Relaxed structures: P4132 Mo3Al2C(100) on Fm-3m TaC(100)

1 cell of Mo3Al2C(100) on 5 of TaC(100), with [001] along [01-3]; the film is strained by +2.9% and +2.9% in the plane and −2.7% along its normal. The learned potential PET-MAD placed the film on the substrate, for up to three pairs of terminations. DFT then relaxed up to 6 Å on each side of the interface, with the rest of the substrate held and the rest of the film rigid, and the same atoms of each slab alone.

The interface (14 Al, 37 C, 21 Mo and 30 Ta atoms), relaxed in r2SCAN+rVV10:
102
Lattice="3.1504 6.3008 0 -6.3008 3.1504 0 0 0 38.4" pbc="T T F"
C -6.297 3.153 7.337
C -3.147 3.153 7.337
C 0.004 3.153 7.337
C -3.147 6.303 7.337
C 0.004 6.303 7.337
Ta -1.571 1.579 7.559
Ta -4.721 4.73 7.559
Ta -1.571 4.73 7.559
Ta 1.579 4.73 7.559
Ta -1.571 7.88 7.559
C -1.575 1.576 9.617
C -4.725 4.726 9.617
C -1.575 4.726 9.617
C 1.576 4.726 9.617
C -1.574 7.876 9.617
Ta 0 0 9.696
Ta -3.15 3.15 9.696
Ta 0 3.15 9.696
Ta -3.15 6.301 9.696
Ta 0 6.301 9.696
C 0 0 11.868
Ta -1.575 1.575 11.868
C -3.15 3.15 11.868
C 0 3.15 11.868
Ta -4.726 4.726 11.868
Ta -1.575 4.726 11.868
Ta 1.575 4.726 11.868
C -3.15 6.301 11.868
C 0 6.301 11.868
Ta -1.575 7.876 11.868
C -1.576 1.575 14.089
Ta -6.298 3.149 14.095
Ta -3.145 3.152 14.11
Ta -0.001 3.151 14.055
C -4.728 4.731 14.093
C -1.574 4.724 14.091
C 1.575 4.723 14.077
Ta -3.148 6.296 14.097
Ta -0.006 6.306 14.078
C -1.576 7.877 14.077
C -0.005 0.003 16.317
Ta -1.571 1.573 16.336
C -3.151 3.155 16.325
Ta -4.739 4.74 16.323
Ta -1.555 4.71 16.291
Ta 1.57 4.714 16.338
C -3.151 6.301 16.313
C 0.002 6.3 16.288
Ta -1.578 7.892 16.292
C -0.009 3.151 16.351
C 1.601 4.696 18.45
Ta -0.034 6.303 18.438
C -1.594 1.546 18.508
Ta -6.26 3.175 18.472
Ta -3.133 3.194 18.48
Ta -3.108 6.223 18.451
C -1.582 7.896 18.487
Ta -0.069 3.163 18.641
C -4.724 4.717 18.566
C -1.568 4.758 18.628
Mo 1.69 4.647 20.453
Al -1.573 7.865 20.499
Mo -1.816 1.324 20.587
Al -4.945 4.994 20.654
C -1.396 3.255 20.804
Mo -0.822 5.147 20.963
Mo -3.177 3.418 21.913
C 1.038 6.006 21.887
Al -3.108 6.341 22.081
Mo -3.04 9.37 22.197
Al -0.592 2.662 22.726
Mo -0.406 7.214 22.901
C -4.474 2.802 23.476
Mo 1.112 4.697 23.505
Al -1.734 4.879 23.712
Mo -4.711 4.887 23.914
Mo -2.537 7.665 24.541
Al -1.114 0.755 24.608
Mo -3.095 2.76 25.09
C -4.401 6.664 25.091
Al -0.279 6.165 25.431
Mo -0.215 3.228 25.58
Mo -2.995 5.429 26.146
Al -5.431 3.719 26.313
Mo 1.889 4.87 26.712
C -1.952 3.558 26.759
Al -1.522 7.689 27.066
Mo -1.78 1.416 27.256
Mo -0.761 5.045 27.821
Al 0.848 2.492 28.002
Mo -3.384 3.585 28.317
C 1.174 6.085 28.514
Al -3.064 6.389 28.717
Mo -2.953 9.229 28.831
Mo -0.38 7.356 29.497
Al -1.06 2.668 29.831
Mo 1.06 4.523 29.774
C -4.334 2.854 30.189
Mo -4.683 4.809 30.42
Al -1.712 5.197 30.555
Mo -2.768 7.878 30.908
Al 1.799 6.726 31.135

The strained slab of P4132 Mo3Al2C(100) alone (14 Al, 7 C and 21 Mo atoms), relaxed in r2SCAN+rVV10:
42
Lattice="3.1504 6.3008 0 -6.3008 3.1504 0 0 0 24" pbc="T T F"
Mo 1.876 4.653 6.607
Al -1.643 7.85 6.762
Mo -2.117 1.259 6.927
C -1.485 3.131 7.08
Al 0.637 2.386 7.19
Mo -0.739 4.926 7.453
C 1.091 5.806 8.015
Mo -3.329 3.526 8.104
Al -3.198 6.269 8.251
Mo 3.081 6.316 8.459
Mo -0.203 7.113 9.143
Al -1.008 2.591 9.222
C -4.532 2.664 9.543
Mo 1.065 4.541 9.708
Al -1.832 4.921 9.955
Mo -4.848 4.801 10.105
Mo -2.557 7.666 10.725
Al -1.153 0.623 10.92
Mo -3.11 2.723 11.246
C -4.407 6.579 11.297
Al -0.321 6.095 11.662
Mo -0.257 3.158 11.811
Mo -3.037 5.359 12.376
Al -5.473 3.648 12.543
Mo 1.847 4.799 12.942
C -1.993 3.487 12.989
Al -1.563 7.618 13.297
Mo -1.822 1.345 13.486
Mo -0.803 4.974 14.051
Al 0.807 2.421 14.232
Mo -3.426 3.514 14.547
C 1.133 6.014 14.744
Al -3.106 6.318 14.947
Mo -2.994 9.158 15.061
Mo -0.422 7.285 15.728
Mo 1.018 4.452 16.004
Al -1.101 2.598 16.062
C -4.376 2.784 16.419
Mo -4.725 4.738 16.651
Al -1.754 5.126 16.785
Mo -2.809 7.808 17.139
Al 1.758 6.655 17.366

The interface (14 Al, 37 C, 21 Mo and 30 Ta atoms), relaxed in r2SCAN+rVV10:
102
Lattice="3.1504 6.3008 0 -6.3008 3.1504 0 0 0 38.4" pbc="T T F"
C -6.297 3.153 7.417
C -3.147 3.153 7.417
C 0.004 3.153 7.417
C -3.147 6.303 7.417
C 0.004 6.303 7.417
Ta -1.571 1.579 7.639
Ta -4.721 4.73 7.639
Ta -1.571 4.73 7.639
Ta 1.579 4.73 7.639
Ta -1.571 7.88 7.639
C -1.575 1.576 9.697
C -4.725 4.726 9.697
C -1.575 4.726 9.697
C 1.576 4.726 9.697
C -1.574 7.876 9.697
Ta 0 0 9.776
Ta -3.15 3.15 9.776
Ta 0 3.15 9.776
Ta -3.15 6.301 9.776
Ta 0 6.301 9.776
C 0 0 11.948
Ta -1.575 1.575 11.948
C -3.15 3.15 11.948
C 0 3.15 11.948
Ta -4.726 4.726 11.948
Ta -1.575 4.726 11.948
Ta 1.575 4.726 11.948
C -3.15 6.301 11.948
C 0 6.301 11.948
Ta -1.575 7.876 11.948
Ta -3.151 6.308 14.136
C -1.576 1.577 14.175
Ta -6.295 3.151 14.179
Ta -3.153 3.157 14.197
Ta 0.002 3.152 14.173
C -4.724 4.728 14.162
C -1.576 4.728 14.175
C 1.575 4.723 14.159
Ta 0 6.301 14.179
C -1.575 7.875 14.159
C -0.004 0.008 16.365
Ta -1.579 1.582 16.425
C -3.147 3.152 16.422
C -0.005 3.154 16.41
Ta -4.704 4.748 16.417
Ta 1.576 4.707 16.379
Ta -1.59 4.756 16.376
C -0.003 6.309 16.392
Ta -1.579 7.872 16.379
C -3.146 6.3 16.451
C -4.755 4.712 18.514
Ta -0.052 6.333 18.544
Ta -3.18 9.37 18.491
Ta -3.143 3.153 18.592
Ta -0.037 3.208 18.584
C 1.573 4.691 18.578
C -1.588 7.899 18.606
C -1.583 1.557 18.658
C -1.537 4.72 18.686
Ta -3.107 6.248 18.885
Mo -4.97 4.697 20.495
Al 1.584 4.772 20.617
Al -1.744 8.128 20.737
Mo -1.629 1.261 20.755
C -3.014 5.068 20.781
Mo -1.081 5.575 21.085
Mo -2.993 3.301 21.913
Al -0.169 3.19 22.012
C -0.02 7.4 22.151
Mo -3.603 6.229 22.503
Al -6.002 3.696 22.65
Mo 0.968 5.582 23.028
Mo -1.551 7.548 23.526
Al -1.548 4.718 23.676
Mo -1.928 1.876 24.029
C -3.768 7.587 24.077
Al -3.962 4.019 24.351
Mo 0.66 3.262 24.614
Mo 2.933 6.15 25.178
Al -0.148 6.039 25.384
C -0.606 1.918 25.738
Mo -2.98 6.381 25.73
Al -4.026 2.075 26.111
Mo -1.63 3.804 26.248
Mo -5.067 4.724 26.816
Al 1.147 4.555 27.01
Mo -1.685 1.126 27.353
C -2.865 4.947 27.455
Al -2.854 8.501 27.759
Mo -1.106 6.235 27.944
Mo -3.377 3.094 28.493
Al -0.373 3.366 28.637
Mo -3.813 6.051 28.9
C 0.038 7.232 29.332
Al 0.353 0.979 29.488
Mo 1.309 5.521 29.576
Mo -1.988 7.841 30.134
Mo -1.961 2.188 30.352
Al -1.345 4.984 30.524
C -3.831 7.293 30.726
Mo 0.795 3.195 31.046
Al -3.882 4.048 31.041

The strained slab of P4132 Mo3Al2C(100) alone (14 Al, 7 C and 21 Mo atoms), relaxed in r2SCAN+rVV10:
42
Lattice="3.1504 6.3008 0 -6.3008 3.1504 0 0 0 24" pbc="T T F"
Al 1.184 4.667 6.557
Mo -4.991 4.925 6.681
C -3.081 5.123 7.03
Al -2.57 8.571 7.228
Mo -1.476 1.002 7.342
Mo -1.251 5.825 7.604
Mo -3.142 3.248 8.125
Al -0.347 3.308 8.177
C 0.023 7.424 8.507
Mo -3.782 6.134 8.793
Al 0.481 0.981 9.065
Mo 1.155 5.566 9.196
Mo -1.585 7.744 9.768
Al -1.559 4.758 9.952
Mo -1.905 1.894 10.341
C -3.732 7.556 10.352
Al -3.866 4.02 10.686
Mo 0.666 3.305 10.857
Mo 2.955 6.152 11.467
Al -0.079 6.075 11.624
C -0.562 1.939 12.008
Mo -2.937 6.402 12
Al -3.983 2.096 12.38
Mo -1.587 3.825 12.518
Mo -5.024 4.745 13.086
Al 1.19 4.576 13.28
Mo -1.642 1.147 13.623
C -2.822 4.969 13.725
Al -2.811 8.522 14.029
Mo -1.062 6.256 14.213
Mo -3.334 3.115 14.763
Al -0.33 3.387 14.907
Mo -3.77 6.072 15.17
C 0.082 7.253 15.601
Al 0.396 1 15.758
Mo 1.353 5.542 15.845
Mo -1.944 7.862 16.404
Mo -1.918 2.209 16.622
Al -1.302 5.006 16.794
C -3.788 7.314 16.996
Mo 0.838 3.216 17.316
Al -3.838 4.069 17.311

The interface (14 Al, 37 C, 21 Mo and 30 Ta atoms), relaxed in r2SCAN+rVV10:
102
Lattice="3.1504 6.3008 0 -6.3008 3.1504 0 0 0 38.4" pbc="T T F"
C -6.297 3.153 7.379
C -3.147 3.153 7.379
C 0.004 3.153 7.379
C -3.147 6.303 7.379
C 0.004 6.303 7.379
Ta -1.571 1.579 7.601
Ta -4.721 4.73 7.601
Ta -1.571 4.73 7.601
Ta 1.579 4.73 7.601
Ta -1.571 7.88 7.601
Ta 0 0 9.738
C -1.575 1.576 9.659
Ta -3.15 3.15 9.738
Ta 0 3.15 9.738
C -4.725 4.726 9.659
C -1.575 4.726 9.659
C 1.576 4.726 9.659
Ta -3.15 6.301 9.738
Ta 0 6.301 9.738
C -1.574 7.876 9.659
C 0 0 11.91
Ta -1.575 1.575 11.91
C -3.15 3.15 11.91
C 0 3.15 11.91
Ta -4.726 4.726 11.91
Ta -1.575 4.726 11.91
Ta 1.575 4.726 11.91
C -3.15 6.301 11.91
C 0 6.301 11.91
Ta -1.575 7.876 11.91
C -1.576 1.572 14.124
Ta -3.147 3.147 14.122
Ta -6.298 3.152 14.13
Ta -0.002 3.151 14.142
C -4.725 4.724 14.109
C -1.574 4.723 14.13
C 1.578 4.725 14.121
Ta -3.153 6.299 14.142
Ta -0.002 6.294 14.136
C -1.577 7.872 14.143
C -3.151 3.138 16.346
Ta -4.718 4.735 16.304
C -3.146 9.448 16.346
Ta -1.583 1.569 16.376
C 0.003 3.142 16.355
Ta -1.569 4.708 16.357
Ta 1.566 4.735 16.351
C -3.143 6.302 16.385
C -0.01 6.298 16.378
Ta -1.568 7.866 16.391
C -1.579 1.551 18.523
Ta 0.057 3.114 18.495
Ta -6.235 3.19 18.479
Ta -3.162 3.201 18.493
C 1.578 4.711 18.531
Ta -3.164 6.265 18.519
C -4.705 4.732 18.566
Ta -0.093 6.287 18.565
C -1.577 4.706 18.665
C -1.585 7.905 18.699
Mo -1.439 1.335 20.54
Al 1.562 4.728 20.495
Al -1.78 4.087 20.742
Mo -1.558 8.335 20.824
C -5.808 3.829 21.32
Mo -0.249 6.098 21.795
Al -3.143 6.246 21.808
Mo 0.205 2.86 21.989
Al -2.567 2.211 22.708
Mo 2.426 5.974 22.721
Mo -4.581 4.051 23.13
C 0.561 4.788 23.18
Al -1.677 7.539 23.542
Mo -1.647 4.6 23.596
Mo -4.337 6.766 24.272
Al -0.584 1.906 24.422
C -3.445 4.878 24.78
Mo 0.518 6.176 24.859
Al -2.906 9.049 25.228
Mo -3.071 2.827 25.335
Mo -2.188 6.256 25.958
Al -0.473 3.863 26.106
Mo -4.746 4.913 26.494
C -0.31 7.331 26.469
Al 1.863 4.627 26.859
Mo -1.326 1.238 26.978
Mo -1.727 8.484 27.595
Al -2.431 3.901 27.746
Mo -0.326 5.919 28.036
C 0.439 0.918 28.135
Mo 0.158 3.031 28.601
Al -3.157 6.269 28.556
Mo 2.347 5.958 29.358
Al -2.582 2.043 29.515
Mo -4.464 4.129 29.655
C 0.465 4.887 29.661
Mo -1.552 4.531 30.241
Al -1.856 7.498 30.438
C -3.17 5.613 30.656
Mo 1.492 3.588 30.848
Al -0.472 1.833 31.115
Mo 0.555 6.319 31.086

The strained slab of P4132 Mo3Al2C(100) alone (14 Al, 7 C and 21 Mo atoms), relaxed in r2SCAN+rVV10:
42
Lattice="3.1504 6.3008 0 -6.3008 3.1504 0 0 0 24" pbc="T T F"
Al 1.469 4.681 6.525
Mo -1.444 0.992 6.845
Al -2.12 3.829 7.202
Mo -1.54 8.643 7.335
C -5.702 4.109 7.525
Al -3.151 6.295 7.897
Mo -0.312 6.09 7.957
Mo 0.219 2.898 8.288
Mo 2.455 6.141 8.899
Al -2.482 2.045 9.062
Mo -4.415 4.078 9.329
C 0.65 4.877 9.271
Al -1.708 7.517 9.765
Mo -1.515 4.486 9.922
Mo -4.424 6.82 10.474
Al -0.502 1.927 10.709
C -3.366 4.959 10.991
Mo 0.525 6.244 11.054
Al -2.869 9.057 11.46
Mo -3.033 2.855 11.59
Mo -2.138 6.286 12.204
Al -0.424 3.893 12.352
Mo -4.696 4.944 12.74
C -0.26 7.361 12.715
Al 1.913 4.657 13.105
Mo -1.277 1.268 13.224
Mo -1.678 8.515 13.841
Al -2.381 3.931 13.992
Mo -0.277 5.949 14.282
C -5.812 4.099 14.381
Mo 0.207 3.062 14.847
Al -3.108 6.3 14.802
Mo 2.396 5.989 15.604
Al -2.533 2.074 15.761
Mo -4.415 4.159 15.901
C 0.514 4.918 15.907
Mo -1.502 4.562 16.487
Al -1.806 7.528 16.684
C -3.12 5.644 16.902
Mo 1.542 3.618 17.093
Mo 0.604 6.349 17.332
Al -0.423 1.863 17.361
